Relaxed structures from a DFT study of Al(CH3)3 adsorbed on Al-terminated θ-CuAl2(001) precovered with 5.5 Cl per nm²

They can include metastable forms and reference structures, such as a clean host or a free molecule. Learned potentials proposed many of the starting structures, and made any amorphous part.

A slab (Al64Cl8Cu24), relaxed in rev-vdW-DF2 with the first 48 atoms held:
96
Lattice="12.0884 0 0 0 12.0884 0 0 0 22.5" pbc="T T F"
Al 3.979 0.957 6
Al 10.023 0.957 6
Al 0.957 2.065 6
Al 7.001 2.065 6
Al 5.088 3.979 6
Al 11.132 3.979 6
Al 2.065 5.088 6
Al 8.11 5.088 6
Al 3.979 7.001 6
Al 10.023 7.001 6
Al 0.957 8.11 6
Al 7.001 8.11 6
Al 5.088 10.023 6
Al 11.132 10.023 6
Al 2.065 11.132 6
Al 8.11 11.132 6
Cu 0 0 7.218
Cu 6.044 0 7.218
Cu 3.022 3.022 7.218
Cu 9.066 3.022 7.218
Cu 0 6.044 7.218
Cu 6.044 6.044 7.218
Cu 3.022 9.066 7.218
Cu 9.066 9.066 7.218
Al 2.065 0.957 8.435
Al 8.11 0.957 8.435
Al 5.088 2.065 8.435
Al 11.132 2.065 8.435
Al 0.957 3.979 8.435
Al 7.001 3.979 8.435
Al 3.979 5.088 8.435
Al 10.023 5.088 8.435
Al 2.065 7.001 8.435
Al 8.11 7.001 8.435
Al 5.088 8.11 8.435
Al 11.132 8.11 8.435
Al 0.957 10.023 8.435
Al 7.001 10.023 8.435
Al 3.979 11.132 8.435
Al 10.023 11.132 8.435
Cu 0 0 9.653
Cu 6.044 0 9.653
Cu 3.022 3.022 9.653
Cu 9.066 3.022 9.653
Cu 0 6.044 9.653
Cu 6.044 6.044 9.653
Cu 3.022 9.066 9.653
Cu 9.066 9.066 9.653
Al 6.924 2.127 10.693
Al 11.208 3.917 10.693
Al 3.917 6.924 10.693
Al 2.127 11.208 10.693
Al 9.992 6.932 10.775
Al 6.932 8.141 10.775
Al 11.201 9.991 10.775
Al 8.141 11.201 10.775
Al 4.001 1.028 10.913
Al 10.012 0.987 10.857
Al 1.028 2.043 10.913
Al 5.016 4.001 10.913
Al 2.043 5.016 10.913
Al 8.121 5.057 10.857
Al 0.987 8.121 10.857
Al 5.057 10.012 10.857
Cu 12.062 0.05 12.114
Cu 9.066 3.022 12.107
Cu 6.071 5.994 12.115
Cu 0.05 6.071 12.114
Cu 3.022 9.066 12.107
Cu 9.066 9.066 12.146
Cu 5.994 12.062 12.114
Cu 3.022 3.022 12.302
Al 8.169 6.932 12.931
Al 11.2 8.168 12.931
Al 6.932 9.964 12.931
Al 9.964 11.2 12.931
Al 11.283 2.247 13.028
Al 6.85 3.797 13.028
Al 2.247 6.849 13.028
Al 3.797 11.283 13.028
Al 7.778 1.23 13.157
Al 10.355 4.814 13.158
Al 4.814 7.777 13.158
Al 1.231 10.355 13.158
Al 1.883 1.047 13.511
Al 4.998 1.884 13.511
Al 1.046 4.161 13.512
Al 4.16 4.998 13.511
Cl 8.986 0.103 14.835
Cl 9.146 5.941 14.836
Cl 5.941 8.987 14.835
Cl 0.104 9.147 14.835
Cl 4.815 1.12 15.546
Cl 1.122 1.227 15.548
Cl 4.921 4.815 15.548
Cl 1.227 4.922 15.549

A slab (Al64Cl8Cu24), relaxed in rev-vdW-DF2 with the first 48 atoms held:
96
Lattice="12.0884 0 0 0 12.0884 0 0 0 22.5" pbc="T T F"
Al 3.979 0.957 6
Al 10.023 0.957 6
Al 0.957 2.065 6
Al 7.001 2.065 6
Al 5.088 3.979 6
Al 11.132 3.979 6
Al 2.065 5.088 6
Al 8.11 5.088 6
Al 3.979 7.001 6
Al 10.023 7.001 6
Al 0.957 8.11 6
Al 7.001 8.11 6
Al 5.088 10.023 6
Al 11.132 10.023 6
Al 2.065 11.132 6
Al 8.11 11.132 6
Cu 0 0 7.218
Cu 6.044 0 7.218
Cu 3.022 3.022 7.218
Cu 9.066 3.022 7.218
Cu 0 6.044 7.218
Cu 6.044 6.044 7.218
Cu 3.022 9.066 7.218
Cu 9.066 9.066 7.218
Al 2.065 0.957 8.435
Al 8.11 0.957 8.435
Al 5.088 2.065 8.435
Al 11.132 2.065 8.435
Al 0.957 3.979 8.435
Al 7.001 3.979 8.435
Al 3.979 5.088 8.435
Al 10.023 5.088 8.435
Al 2.065 7.001 8.435
Al 8.11 7.001 8.435
Al 5.088 8.11 8.435
Al 11.132 8.11 8.435
Al 0.957 10.023 8.435
Al 7.001 10.023 8.435
Al 3.979 11.132 8.435
Al 10.023 11.132 8.435
Cu 0 0 9.653
Cu 6.044 0 9.653
Cu 3.022 3.022 9.653
Cu 9.066 3.022 9.653
Cu 0 6.044 9.653
Cu 6.044 6.044 9.653
Cu 3.022 9.066 9.653
Cu 9.066 9.066 9.653
Al 11.165 3.947 10.723
Al 3.918 6.916 10.682
Al 9.989 6.925 10.748
Al 2.132 11.212 10.68
Al 8.149 11.184 10.701
Al 10.027 0.985 10.816
Al 6.987 2.059 10.836
Al 6.952 8.163 10.816
Al 4.003 1.051 10.924
Al 0.966 2.075 10.941
Al 5.063 3.974 10.877
Al 2.029 5.03 10.873
Al 8.119 5.032 10.853
Al 0.967 8.139 10.852
Al 5.103 10.032 10.891
Al 11.15 10.032 10.857
Cu 12.05 0.033 12.084
Cu 9.06 2.96 12.149
Cu 6.096 6.009 12.11
Cu 0.033 6.062 12.115
Cu 3.04 9.075 12.103
Cu 9.072 9.052 12.132
Cu 5.996 0.053 12.169
Cu 2.983 3.055 12.254
Al 8.229 6.895 12.934
Al 11.192 8.15 12.94
Al 6.854 3.786 13.04
Al 2.298 6.857 12.992
Al 3.804 11.275 13.022
Al 9.836 11.33 12.991
Al 4.966 7.924 13.067
Al 1.227 10.348 13.14
Al 7.198 10.27 13.129
Al 11.249 2.086 13.246
Al 10.456 4.659 13.255
Al 1.912 1.039 13.461
Al 7.932 1.089 13.503
Al 4.948 1.989 13.489
Al 1.081 4.198 13.488
Al 4.199 5.023 13.506
Cl 9.19 5.859 14.832
Cl 6.062 9.082 14.818
Cl 0.091 9.163 14.822
Cl 0.523 1.353 15.28
Cl 4.207 1.349 15.463
Cl 7.936 1.471 15.638
Cl 1.263 4.834 15.564
Cl 4.909 4.984 15.563

A slab (Al64Cl8Cu24), relaxed in rev-vdW-DF2 with the first 48 atoms held:
96
Lattice="12.0884 0 0 0 12.0884 0 0 0 22.5" pbc="T T F"
Al 3.979 0.957 6
Al 10.023 0.957 6
Al 0.957 2.065 6
Al 7.001 2.065 6
Al 5.088 3.979 6
Al 11.132 3.979 6
Al 2.065 5.088 6
Al 8.11 5.088 6
Al 3.979 7.001 6
Al 10.023 7.001 6
Al 0.957 8.11 6
Al 7.001 8.11 6
Al 5.088 10.023 6
Al 11.132 10.023 6
Al 2.065 11.132 6
Al 8.11 11.132 6
Cu 0 0 7.218
Cu 6.044 0 7.218
Cu 3.022 3.022 7.218
Cu 9.066 3.022 7.218
Cu 0 6.044 7.218
Cu 6.044 6.044 7.218
Cu 3.022 9.066 7.218
Cu 9.066 9.066 7.218
Al 2.065 0.957 8.435
Al 8.11 0.957 8.435
Al 5.088 2.065 8.435
Al 11.132 2.065 8.435
Al 0.957 3.979 8.435
Al 7.001 3.979 8.435
Al 3.979 5.088 8.435
Al 10.023 5.088 8.435
Al 2.065 7.001 8.435
Al 8.11 7.001 8.435
Al 5.088 8.11 8.435
Al 11.132 8.11 8.435
Al 0.957 10.023 8.435
Al 7.001 10.023 8.435
Al 3.979 11.132 8.435
Al 10.023 11.132 8.435
Cu 0 0 9.653
Cu 6.044 0 9.653
Cu 3.022 3.022 9.653
Cu 9.066 3.022 9.653
Cu 0 6.044 9.653
Cu 6.044 6.044 9.653
Cu 3.022 9.066 9.653
Cu 9.066 9.066 9.653
Al 6.939 2.119 10.7
Al 11.193 3.925 10.705
Al 3.921 6.935 10.691
Al 0.995 2.051 10.789
Al 9.982 6.916 10.751
Al 6.917 8.154 10.774
Al 11.195 9.976 10.765
Al 2.096 11.166 10.842
Al 8.146 11.205 10.773
Al 3.99 1.007 10.886
Al 10.033 0.977 10.875
Al 5.055 4.007 10.887
Al 2.054 5.041 10.881
Al 8.12 5.049 10.852
Al 0.979 8.112 10.85
Al 5.032 10.028 10.882
Cu 9.095 3.017 12.116
Cu 0.064 6.032 12.122
Cu 6.077 6.013 12.106
Cu 2.989 9.101 12.113
Cu 9.047 9.063 12.119
Cu 5.997 12.07 12.135
Cu 3.082 3.108 12.216
Cu 0.003 12.042 12.185
Al 8.185 6.927 12.915
Al 11.16 8.124 12.886
Al 6.945 9.976 12.936
Al 9.948 11.178 12.939
Al 11.357 2.215 13.002
Al 6.866 3.818 13.031
Al 2.252 6.877 13.016
Al 2.075 1.043 13.076
Al 4.829 7.828 13.126
Al 7.772 1.257 13.176
Al 10.367 4.804 13.177
Al 3.922 11.215 13.231
Al 4.982 1.915 13.473
Al 1.12 4.12 13.498
Al 4.171 5.045 13.498
Al 1.296 10.321 13.484
Cl 8.964 0.097 14.842
Cl 9.151 5.948 14.838
Cl 6.016 8.941 14.838
Cl 11.932 8.943 14.865
Cl 2.711 10.517 15.326
Cl 4.975 4.893 15.523
Cl 4.776 1.277 15.551
Cl 1.286 4.558 15.618

A slab (Al64Cl8Cu24), relaxed in rev-vdW-DF2 with the first 48 atoms held:
96
Lattice="12.0884 0 0 0 12.0884 0 0 0 22.5" pbc="T T F"
Al 3.979 0.957 6
Al 10.023 0.957 6
Al 0.957 2.065 6
Al 7.001 2.065 6
Al 5.088 3.979 6
Al 11.132 3.979 6
Al 2.065 5.088 6
Al 8.11 5.088 6
Al 3.979 7.001 6
Al 10.023 7.001 6
Al 0.957 8.11 6
Al 7.001 8.11 6
Al 5.088 10.023 6
Al 11.132 10.023 6
Al 2.065 11.132 6
Al 8.11 11.132 6
Cu 0 0 7.218
Cu 6.044 0 7.218
Cu 3.022 3.022 7.218
Cu 9.066 3.022 7.218
Cu 0 6.044 7.218
Cu 6.044 6.044 7.218
Cu 3.022 9.066 7.218
Cu 9.066 9.066 7.218
Al 2.065 0.957 8.435
Al 8.11 0.957 8.435
Al 5.088 2.065 8.435
Al 11.132 2.065 8.435
Al 0.957 3.979 8.435
Al 7.001 3.979 8.435
Al 3.979 5.088 8.435
Al 10.023 5.088 8.435
Al 2.065 7.001 8.435
Al 8.11 7.001 8.435
Al 5.088 8.11 8.435
Al 11.132 8.11 8.435
Al 0.957 10.023 8.435
Al 7.001 10.023 8.435
Al 3.979 11.132 8.435
Al 10.023 11.132 8.435
Cu 0 0 9.653
Cu 6.044 0 9.653
Cu 3.022 3.022 9.653
Cu 9.066 3.022 9.653
Cu 0 6.044 9.653
Cu 6.044 6.044 9.653
Cu 3.022 9.066 9.653
Cu 9.066 9.066 9.653
Al 6.942 2.115 10.703
Al 3.928 6.937 10.699
Al 9.99 6.962 10.699
Al 2.127 11.209 10.685
Al 11.158 3.972 10.83
Al 8.131 5.07 10.808
Al 11.198 9.957 10.805
Al 8.139 11.2 10.771
Al 4.009 1.016 10.901
Al 10.02 0.992 10.851
Al 0.996 2.066 10.887
Al 5.053 3.99 10.89
Al 2.049 5.024 10.925
Al 0.959 8.076 10.925
Al 6.98 8.095 10.854
Al 5.067 9.98 10.855
Cu 12.062 0.037 12.121
Cu 9.096 3.047 12.112
Cu 0.007 6.005 12.122
Cu 6.099 5.997 12.104
Cu 2.999 9.009 12.131
Cu 9.055 9.085 12.128
Cu 5.996 12.053 12.116
Cu 3.062 3.01 12.27
Al 6.908 9.948 12.937
Al 9.953 11.203 12.944
Al 11.268 2.235 13.047
Al 8.29 6.822 12.998
Al 3.743 11.257 13.014
Al 6.926 3.844 13.062
Al 10.917 7.857 13.137
Al 1.086 10.198 13.074
Al 7.774 1.261 13.178
Al 2.188 6.764 13.158
Al 4.752 7.689 13.209
Al 1.036 4.058 13.415
Al 1.878 1.038 13.506
Al 5.022 1.885 13.496
Al 4.249 4.937 13.486
Al 10.16 4.946 13.464
Cl 8.982 0.133 14.842
Cl 5.934 8.931 14.821
Cl 12.062 9.037 14.827
Cl 1.507 5.362 15.24
Cl 4.878 1.137 15.536
Cl 4.991 4.77 15.536
Cl 1.23 1.333 15.567
Cl 10.091 4.483 15.585

A slab (Al65C3Cl8Cu24H9), relaxed in rev-vdW-DF2 with the first 48 atoms held:
109
Lattice="12.0884 0 0 0 12.0884 0 0 0 27.5" pbc="T T F"
Al 3.979 0.957 6
Al 10.023 0.957 6
Al 0.957 2.065 6
Al 7.001 2.065 6
Al 5.088 3.979 6
Al 11.132 3.979 6
Al 2.065 5.088 6
Al 8.11 5.088 6
Al 3.979 7.001 6
Al 10.023 7.001 6
Al 0.957 8.11 6
Al 7.001 8.11 6
Al 5.088 10.023 6
Al 11.132 10.023 6
Al 2.065 11.132 6
Al 8.11 11.132 6
Cu 0 0 7.218
Cu 6.044 0 7.218
Cu 3.022 3.022 7.218
Cu 9.066 3.022 7.218
Cu 0 6.044 7.218
Cu 6.044 6.044 7.218
Cu 3.022 9.066 7.218
Cu 9.066 9.066 7.218
Al 2.065 0.957 8.435
Al 8.11 0.957 8.435
Al 5.088 2.065 8.435
Al 11.132 2.065 8.435
Al 0.957 3.979 8.435
Al 7.001 3.979 8.435
Al 3.979 5.088 8.435
Al 10.023 5.088 8.435
Al 2.065 7.001 8.435
Al 8.11 7.001 8.435
Al 5.088 8.11 8.435
Al 11.132 8.11 8.435
Al 0.957 10.023 8.435
Al 7.001 10.023 8.435
Al 3.979 11.132 8.435
Al 10.023 11.132 8.435
Cu 0 0 9.653
Cu 6.044 0 9.653
Cu 3.022 3.022 9.653
Cu 9.066 3.022 9.653
Cu 0 6.044 9.653
Cu 6.044 6.044 9.653
Cu 3.022 9.066 9.653
Cu 9.066 9.066 9.653
Al 8.162 5.14 10.698
Al 0.845 8.209 10.669
Al 5.164 9.955 10.692
Al 3.933 0.877 10.773
Al 10.012 0.928 10.822
Al 0.898 2.09 10.761
Al 5.174 3.936 10.767
Al 11.12 3.952 10.832
Al 2.115 5.167 10.76
Al 10.025 7.035 10.844
Al 7.049 2.064 10.851
Al 3.979 7.032 10.86
Al 7.062 8.079 10.902
Al 11.016 10.102 10.938
Al 2.041 11.117 10.874
Al 8.11 11.082 10.856
Cu 3.069 3.004 12.107
Cu 9.116 2.961 12.132
Cu 12.042 6.009 12.09
Cu 6.032 6.075 12.13
Cu 3.014 9.068 12.096
Cu 6.061 12.082 12.091
Cu 12.022 0.025 12.257
Cu 9.039 9.02 12.257
Al 5.169 2.093 12.927
Al 0.947 3.923 12.863
Al 3.935 5.129 12.927
Al 8.213 0.747 13.018
Al 2.092 0.922 12.955
Al 9.854 5.19 12.992
Al 5.231 8.286 13.014
Al 0.798 9.825 12.971
Al 7.275 4.246 13.139
Al 1.788 7.219 13.087
Al 4.27 10.861 13.147
Al 11.046 7.889 13.371
Al 7.955 7.054 13.485
Al 7.075 10.192 13.478
Al 10.088 10.953 13.533
Al 10.701 1.734 13.641
Cl 6.142 3.068 14.835
Cl 2.951 6.134 14.829
Cl 3.11 12.012 14.847
Cl 0.358 3.227 14.878
H 11.492 10.159 15.379
C 10.438 10.452 15.507
Cl 9.732 1.75 15.639
Cl 7.419 7.253 15.594
H 9.678 9.664 15.624
Cl 7.104 10.872 15.57
Cl 11.091 7.217 15.686
H 10.276 11.33 16.142
H 1.555 9.39 16.464
Al 11.168 9.055 17.136
C 0.981 9.437 17.405
H 1.137 10.441 17.834
H 8.787 8.664 18
H 1.44 8.714 18.099
C 9.762 8.867 18.467
H 9.664 9.785 19.067
H 9.98 8.041 19.163

A slab (Al65C3Cl8Cu24H9), relaxed in rev-vdW-DF2 with the first 48 atoms held:
109
Lattice="12.0884 0 0 0 12.0884 0 0 0 27.5" pbc="T T F"
Al 3.979 0.957 6
Al 10.023 0.957 6
Al 0.957 2.065 6
Al 7.001 2.065 6
Al 5.088 3.979 6
Al 11.132 3.979 6
Al 2.065 5.088 6
Al 8.11 5.088 6
Al 3.979 7.001 6
Al 10.023 7.001 6
Al 0.957 8.11 6
Al 7.001 8.11 6
Al 5.088 10.023 6
Al 11.132 10.023 6
Al 2.065 11.132 6
Al 8.11 11.132 6
Cu 0 0 7.218
Cu 6.044 0 7.218
Cu 3.022 3.022 7.218
Cu 9.066 3.022 7.218
Cu 0 6.044 7.218
Cu 6.044 6.044 7.218
Cu 3.022 9.066 7.218
Cu 9.066 9.066 7.218
Al 2.065 0.957 8.435
Al 8.11 0.957 8.435
Al 5.088 2.065 8.435
Al 11.132 2.065 8.435
Al 0.957 3.979 8.435
Al 7.001 3.979 8.435
Al 3.979 5.088 8.435
Al 10.023 5.088 8.435
Al 2.065 7.001 8.435
Al 8.11 7.001 8.435
Al 5.088 8.11 8.435
Al 11.132 8.11 8.435
Al 0.957 10.023 8.435
Al 7.001 10.023 8.435
Al 3.979 11.132 8.435
Al 10.023 11.132 8.435
Cu 0 0 9.653
Cu 6.044 0 9.653
Cu 3.022 3.022 9.653
Cu 9.066 3.022 9.653
Cu 0 6.044 9.653
Cu 6.044 6.044 9.653
Cu 3.022 9.066 9.653
Cu 9.066 9.066 9.653
Al 0.861 2.125 10.737
Al 8.171 5.158 10.692
Al 0.912 8.162 10.724
Al 3.932 0.888 10.762
Al 9.954 0.908 10.803
Al 5.183 3.9 10.753
Al 2.103 5.175 10.761
Al 3.971 7.048 10.846
Al 10.049 7.031 10.844
Al 7 8.123 10.817
Al 5.09 10.027 10.848
Al 11.101 10.031 10.796
Al 7.045 2.015 10.909
Al 11.099 3.994 10.859
Al 2.058 11.117 10.856
Al 8.052 11.062 10.907
Cu 12.041 0.022 12.146
Cu 3.026 3.033 12.073
Cu 9.091 2.981 12.104
Cu 6.029 6.038 12.055
Cu 12.042 6.076 12.177
Cu 9.05 8.963 12.166
Cu 3.053 9.119 12.159
Cu 6.011 12.025 12.262
Al 2.067 0.946 12.87
Al 0.91 3.925 12.873
Al 3.965 5.101 12.884
Al 5.08 2.067 12.963
Al 9.815 5.21 12.994
Al 5.273 8.196 13.013
Al 0.764 9.852 12.977
Al 9.947 11.079 13.034
Al 7.2 4.186 13.077
Al 1.857 7.222 13.149
Al 8.112 0.899 13.246
Al 7.87 7.023 13.408
Al 10.738 1.72 13.47
Al 10.873 7.896 13.521
Al 7.173 10.048 13.461
Al 4.324 10.72 13.639
Cl 5.992 3.168 14.839
Cl 3.105 6.021 14.806
Cl 2.87 0.357 14.856
Cl 0.109 3.083 14.853
Cl 9.219 1.64 15.309
Cl 7.145 6.921 15.495
H 9.485 7.677 15.498
Cl 7.942 10.459 15.484
C 10.58 7.712 15.62
Al 0.15 9.139 15.574
Cl 4.535 9.851 15.648
H 10.656 11.236 15.821
H 10.933 6.706 15.891
H 0.281 11.691 16.017
C 11.626 10.903 16.218
H 2.477 8.373 16.53
H 10.614 8.314 16.556
H 1.289 7.045 16.66
C 1.419 8.136 16.697
H 11.51 10.834 17.315
H 1.173 8.458 17.725

A slab (Al65C3Cl8Cu24H9), relaxed in rev-vdW-DF2 with the first 48 atoms held:
109
Lattice="12.0884 0 0 0 12.0884 0 0 0 27.5" pbc="T T F"
Al 3.979 0.957 6
Al 10.023 0.957 6
Al 0.957 2.065 6
Al 7.001 2.065 6
Al 5.088 3.979 6
Al 11.132 3.979 6
Al 2.065 5.088 6
Al 8.11 5.088 6
Al 3.979 7.001 6
Al 10.023 7.001 6
Al 0.957 8.11 6
Al 7.001 8.11 6
Al 5.088 10.023 6
Al 11.132 10.023 6
Al 2.065 11.132 6
Al 8.11 11.132 6
Cu 0 0 7.218
Cu 6.044 0 7.218
Cu 3.022 3.022 7.218
Cu 9.066 3.022 7.218
Cu 0 6.044 7.218
Cu 6.044 6.044 7.218
Cu 3.022 9.066 7.218
Cu 9.066 9.066 7.218
Al 2.065 0.957 8.435
Al 8.11 0.957 8.435
Al 5.088 2.065 8.435
Al 11.132 2.065 8.435
Al 0.957 3.979 8.435
Al 7.001 3.979 8.435
Al 3.979 5.088 8.435
Al 10.023 5.088 8.435
Al 2.065 7.001 8.435
Al 8.11 7.001 8.435
Al 5.088 8.11 8.435
Al 11.132 8.11 8.435
Al 0.957 10.023 8.435
Al 7.001 10.023 8.435
Al 3.979 11.132 8.435
Al 10.023 11.132 8.435
Cu 0 0 9.653
Cu 6.044 0 9.653
Cu 3.022 3.022 9.653
Cu 9.066 3.022 9.653
Cu 0 6.044 9.653
Cu 6.044 6.044 9.653
Cu 3.022 9.066 9.653
Cu 9.066 9.066 9.653
Al 9.964 0.889 10.694
Al 0.854 8.193 10.651
Al 5.187 9.938 10.689
Al 4.003 0.941 10.824
Al 0.902 2.089 10.778
Al 7.028 2.087 10.85
Al 5.083 3.999 10.835
Al 11.124 3.963 10.84
Al 8.092 5.099 10.793
Al 2.122 5.161 10.786
Al 9.997 7.015 10.829
Al 2.111 11.144 10.829
Al 3.99 7 10.885
Al 7.087 8.036 10.944
Al 11.028 10.08 10.924
Al 8.119 11.092 10.947
Cu 9.098 3.01 12.043
Cu 6.145 0.026 12.132
Cu 12.038 5.997 12.103
Cu 3.064 9.077 12.073
Cu 0.038 12.034 12.141
Cu 3.052 3.077 12.161
Cu 6.009 6.006 12.235
Cu 9.066 9.081 12.293
Al 2.146 0.92 12.932
Al 0.839 9.793 12.934
Al 5.223 2.13 12.981
Al 0.929 3.928 12.956
Al 9.803 5.218 12.975
Al 1.855 7.178 13.011
Al 5.24 8.256 13.045
Al 10.842 1.733 13.143
Al 4.323 10.868 13.141
Al 7.184 3.935 13.317
Al 8.158 1.057 13.373
Al 11.065 7.907 13.368
Al 7.962 7.072 13.525
Al 7.09 10.198 13.492
Al 10.101 11.147 13.51
Al 4.348 4.704 13.638
Cl 11.952 2.953 14.835
Cl 3.138 12.018 14.829
Cl 2.808 6.387 14.855
Cl 7.812 2.472 15.246
H 11.601 10.338 15.316
C 10.56 10.662 15.469
Cl 7.421 7.265 15.627
H 9.786 9.899 15.643
Cl 7.229 10.9 15.576
Cl 4.623 3.892 15.66
Cl 11.066 7.34 15.698
H 10.455 11.534 16.127
H 1.665 9.406 16.332
Al 11.291 9.2 17.089
C 1.125 9.502 17.289
H 1.345 10.503 17.693
H 1.567 8.767 17.981
H 8.916 8.901 18.005
C 9.902 9.109 18.448
H 9.826 10.057 19.005
H 10.114 8.315 19.181

A slab (Al65C3Cl8Cu24H9), relaxed in rev-vdW-DF2 with the first 48 atoms held:
109
Lattice="12.0884 0 0 0 12.0884 0 0 0 27.5" pbc="T T F"
Al 3.979 0.957 6
Al 10.023 0.957 6
Al 0.957 2.065 6
Al 7.001 2.065 6
Al 5.088 3.979 6
Al 11.132 3.979 6
Al 2.065 5.088 6
Al 8.11 5.088 6
Al 3.979 7.001 6
Al 10.023 7.001 6
Al 0.957 8.11 6
Al 7.001 8.11 6
Al 5.088 10.023 6
Al 11.132 10.023 6
Al 2.065 11.132 6
Al 8.11 11.132 6
Cu 0 0 7.218
Cu 6.044 0 7.218
Cu 3.022 3.022 7.218
Cu 9.066 3.022 7.218
Cu 0 6.044 7.218
Cu 6.044 6.044 7.218
Cu 3.022 9.066 7.218
Cu 9.066 9.066 7.218
Al 2.065 0.957 8.435
Al 8.11 0.957 8.435
Al 5.088 2.065 8.435
Al 11.132 2.065 8.435
Al 0.957 3.979 8.435
Al 7.001 3.979 8.435
Al 3.979 5.088 8.435
Al 10.023 5.088 8.435
Al 2.065 7.001 8.435
Al 8.11 7.001 8.435
Al 5.088 8.11 8.435
Al 11.132 8.11 8.435
Al 0.957 10.023 8.435
Al 7.001 10.023 8.435
Al 3.979 11.132 8.435
Al 10.023 11.132 8.435
Cu 0 0 9.653
Cu 6.044 0 9.653
Cu 3.022 3.022 9.653
Cu 9.066 3.022 9.653
Cu 0 6.044 9.653
Cu 6.044 6.044 9.653
Cu 3.022 9.066 9.653
Cu 9.066 9.066 9.653
Al 6.93 2.119 10.688
Al 3.915 6.936 10.701
Al 9.97 6.913 10.736
Al 11.17 3.916 10.805
Al 5.054 3.997 10.841
Al 2.043 5.052 10.801
Al 6.916 8.151 10.768
Al 11.205 9.976 10.767
Al 2.099 11.157 10.848
Al 8.177 11.222 10.756
Al 3.973 0.975 10.85
Al 10.058 0.998 10.895
Al 1.014 2.02 10.875
Al 8.107 5.056 10.85
Al 0.968 8.1 10.861
Al 5.039 10.023 10.866
Cu 9.097 3.03 12.099
Cu 2.998 9.063 12.097
Cu 9.07 9.071 12.09
Cu 6.014 12.062 12.093
Cu 3.111 3.03 12.188
Cu 6.028 5.983 12.162
Cu 12.05 6.008 12.15
Cu 0.042 12.062 12.226
Al 8.174 6.946 12.869
Al 11.149 8.121 12.895
Al 6.999 10.008 12.905
Al 10 11.147 12.947
Al 6.868 3.758 12.969
Al 0.97 3.91 13.016
Al 2.237 6.822 12.966
Al 7.855 1.172 13.1
Al 4.919 7.919 13.076
Al 3.886 11.258 13.117
Al 11.179 2.058 13.255
Al 1.98 1.154 13.409
Al 5.013 1.832 13.447
Al 1.298 10.277 13.435
Al 10.348 4.682 13.464
Al 4.188 4.879 13.506
Cl 6.121 9.046 14.821
Cl 8.905 12.039 14.839
Cl 9.005 6.152 14.859
Cl 11.969 8.963 14.876
Cl 2.811 10.533 15.21
Cl 10.396 3.147 15.302
Cl 5.135 1.175 15.547
Cl 1.48 1.561 15.513
H 5.37 4.288 15.468
C 4.297 4.512 15.61
Al 2.805 6.101 15.56
H 0.908 4.241 15.709
H 3.786 3.56 15.811
H 0.276 5.881 16.011
C 1.146 5.219 16.153
H 4.35 5.066 16.57
H 4.446 7.939 16.576
C 3.461 7.501 16.779
H 2.741 8.327 16.871
H 1.248 5.038 17.239
H 3.516 7.01 17.768

A slab (Al65C3Cl8Cu24H9), relaxed in rev-vdW-DF2 with the first 48 atoms held:
109
Lattice="12.0884 0 0 0 12.0884 0 0 0 27.5" pbc="T T F"
Al 3.979 0.957 6
Al 10.023 0.957 6
Al 0.957 2.065 6
Al 7.001 2.065 6
Al 5.088 3.979 6
Al 11.132 3.979 6
Al 2.065 5.088 6
Al 8.11 5.088 6
Al 3.979 7.001 6
Al 10.023 7.001 6
Al 0.957 8.11 6
Al 7.001 8.11 6
Al 5.088 10.023 6
Al 11.132 10.023 6
Al 2.065 11.132 6
Al 8.11 11.132 6
Cu 0 0 7.218
Cu 6.044 0 7.218
Cu 3.022 3.022 7.218
Cu 9.066 3.022 7.218
Cu 0 6.044 7.218
Cu 6.044 6.044 7.218
Cu 3.022 9.066 7.218
Cu 9.066 9.066 7.218
Al 2.065 0.957 8.435
Al 8.11 0.957 8.435
Al 5.088 2.065 8.435
Al 11.132 2.065 8.435
Al 0.957 3.979 8.435
Al 7.001 3.979 8.435
Al 3.979 5.088 8.435
Al 10.023 5.088 8.435
Al 2.065 7.001 8.435
Al 8.11 7.001 8.435
Al 5.088 8.11 8.435
Al 11.132 8.11 8.435
Al 0.957 10.023 8.435
Al 7.001 10.023 8.435
Al 3.979 11.132 8.435
Al 10.023 11.132 8.435
Cu 0 0 9.653
Cu 6.044 0 9.653
Cu 3.022 3.022 9.653
Cu 9.066 3.022 9.653
Cu 0 6.044 9.653
Cu 6.044 6.044 9.653
Cu 3.022 9.066 9.653
Cu 9.066 9.066 9.653
Al 6.93 2.123 10.701
Al 11.207 3.915 10.695
Al 3.914 6.921 10.692
Al 2.127 11.208 10.696
Al 9.993 6.933 10.781
Al 6.928 8.147 10.768
Al 11.201 9.992 10.776
Al 8.143 11.202 10.775
Al 4.002 1.027 10.912
Al 10.012 0.987 10.856
Al 1.027 2.043 10.912
Al 5.021 3.994 10.914
Al 2.039 5.013 10.906
Al 8.12 5.058 10.857
Al 0.986 8.121 10.86
Al 5.057 10.017 10.86
Cu 12.064 0.048 12.112
Cu 9.068 3.023 12.106
Cu 6.066 5.996 12.104
Cu 0.05 6.071 12.133
Cu 3.024 9.07 12.106
Cu 9.069 9.073 12.139
Cu 6.002 12.069 12.116
Cu 3.026 3.022 12.296
Al 8.149 6.954 12.92
Al 11.198 8.175 12.94
Al 6.94 9.972 12.934
Al 9.966 11.203 12.934
Al 11.27 2.24 13.037
Al 6.858 3.81 13.039
Al 2.259 6.851 13.014
Al 3.804 11.284 13.03
Al 4.832 7.795 13.146
Al 7.775 1.245 13.181
Al 10.327 4.831 13.155
Al 1.235 10.358 13.166
Al 1.887 1.048 13.503
Al 5.001 1.891 13.507
Al 1.034 4.137 13.483
Al 4.165 5.002 13.501
Cl 8.983 0.087 14.832
Cl 9.076 5.976 14.808
Cl 5.955 8.99 14.836
Cl 0.105 9.153 14.838
Cl 4.809 1.136 15.542
Cl 1.138 1.167 15.545
H 10.414 3.308 15.533
Cl 4.972 4.824 15.525
Cl 1.362 4.785 15.594
C 10.349 3.255 16.638
H 11.049 6.823 16.777
H 10.49 2.194 16.902
H 9.316 3.537 16.905
Al 11.713 4.404 17.53
C 11.319 6.334 17.727
H 0.094 6.879 18.142
H 1.282 2.593 18.356
H 10.474 6.497 18.419
C 0.894 3.542 18.758
H 1.759 4.185 18.986
H 0.406 3.308 19.721
